Relaxed surfaces of CdZnS2 (I-42d)

Miller indices refer to the conventional cell with roughly a = 5.6 Å, c = 11.2 Å. A slab's termination, or an adsorbate's site, needn't be the most stable one. Unless it was free, the lattice is the bulk crystal's, which may come from another functional.

A (110) slab (6 Cd, 12 S and 6 Zn atoms), relaxed in r2SCAN+rVV10:
24
Lattice="6.8171 0 0 -2.1533 6.4681 0 0 0 24.5909" pbc="T T F"
S -1.085 5.556 7.043
S 3.498 2.563 7.271
Cd 3.167 0.167 7.726
Zn 5.513 3.444 7.771
S 0.17 2.472 9.204
Zn 2.407 3.191 9.204
Cd -2.097 6.406 9.185
S 2.38 5.508 9.482
S 3.437 2.278 11.135
Cd -1.016 3.18 11.354
S -0.916 5.716 11.361
Zn 1.313 6.418 11.362
Cd 2.392 3.18 13.237
S 2.493 5.716 13.23
Zn -2.095 6.418 13.229
S 0.028 2.278 13.456
S -1.029 5.508 15.108
S 3.579 2.472 15.387
Zn -1.002 3.191 15.387
Cd 1.311 6.406 15.406
Zn 2.105 3.444 16.819
Cd 6.576 0.167 16.865
S 0.09 2.563 17.32
S 2.323 5.556 17.548

A (102) slab (12 Cd, 24 S and 12 Zn atoms), relaxed in r2SCAN+rVV10:
48
Lattice="5.6386 0 0 0 15.7949 0 0 0 24.4907" pbc="T T F"
S 4.294 2.132 7.037
S 4.401 5.921 7.134
S 4.048 13.799 7.165
S 4.15 9.686 7.279
Cd 5.349 0.017 7.718
Zn 5.344 3.98 7.766
Zn 5.336 7.853 7.809
Cd 5.334 11.789 7.754
Cd 2.915 1.955 9.136
Cd 2.893 5.908 9.14
S 1.45 7.976 9.247
Zn 2.882 9.823 9.197
Zn 2.916 13.771 9.172
S 1.335 3.923 9.346
S 1.646 11.805 9.302
S 1.526 15.643 9.414
S 4.32 13.858 11.083
S 4.474 1.891 11.186
S 4.118 9.799 11.226
Zn 0.064 3.877 11.321
S 4.267 5.718 11.316
Cd 0.095 11.755 11.332
Zn 0.093 15.715 11.285
Cd 0.052 7.811 11.373
Cd 2.871 1.868 13.117
S 1.447 3.961 13.175
Zn 2.883 5.802 13.17
Zn 2.913 9.759 13.206
Cd 2.914 13.719 13.159
S 1.655 7.788 13.304
S 1.299 15.675 13.265
S 1.501 11.616 13.408
S 4.155 5.757 15.145
S 4.345 9.831 15.076
S 4.269 1.703 15.244
S 4.466 13.669 15.189
Zn 0.097 11.703 15.319
Zn 0.063 15.651 15.293
Cd 0.074 3.771 15.35
Cd 0.096 7.724 15.355
Zn 2.517 1.826 16.681
Zn 2.524 5.699 16.725
Cd 2.514 13.685 16.737
Cd 2.529 9.662 16.773
S 1.33 15.788 17.211
S 1.228 11.675 17.326
S 1.582 3.758 17.357
S 1.474 7.547 17.454

A (100) slab (8 Cd, 16 S and 8 Zn atoms), relaxed in r2SCAN+rVV10:
32
Lattice="5.6386 0 0 0 11.0591 0 0 0 25.6572" pbc="T T F"
Cd 2.884 2.659 8.298
Zn 2.759 8.394 8.299
S 1.324 6.828 8.354
S 4.57 4.252 8.526
S 4.215 9.925 8.537
S 1.173 1.138 8.731
Zn 0 2.747 9.997
Cd 2.865 5.539 9.962
Cd 5.631 8.325 9.961
Zn 2.777 11.054 10.038
S 4.173 1.417 11.27
S 1.271 4.144 11.388
S 1.595 9.63 11.447
S 4.238 6.943 11.57
Zn 0.023 5.546 12.775
Cd 5.608 11.039 12.773
Cd 2.789 2.785 12.885
Zn 2.843 8.278 12.883
S 1.419 6.881 14.087
S 4.414 4.194 14.21
S 4.09 9.68 14.269
S 1.354 1.347 14.387
Zn 5.596 2.77 15.619
Zn 2.82 0.018 15.66
Cd 2.812 5.499 15.696
Cd 0.045 8.285 15.695
S 3.993 1.627 16.927
S 1.396 3.898 17.12
S 1.751 9.572 17.132
S 4.143 6.996 17.303
Cd 0.065 0.105 17.36
Zn 5.578 5.43 17.358
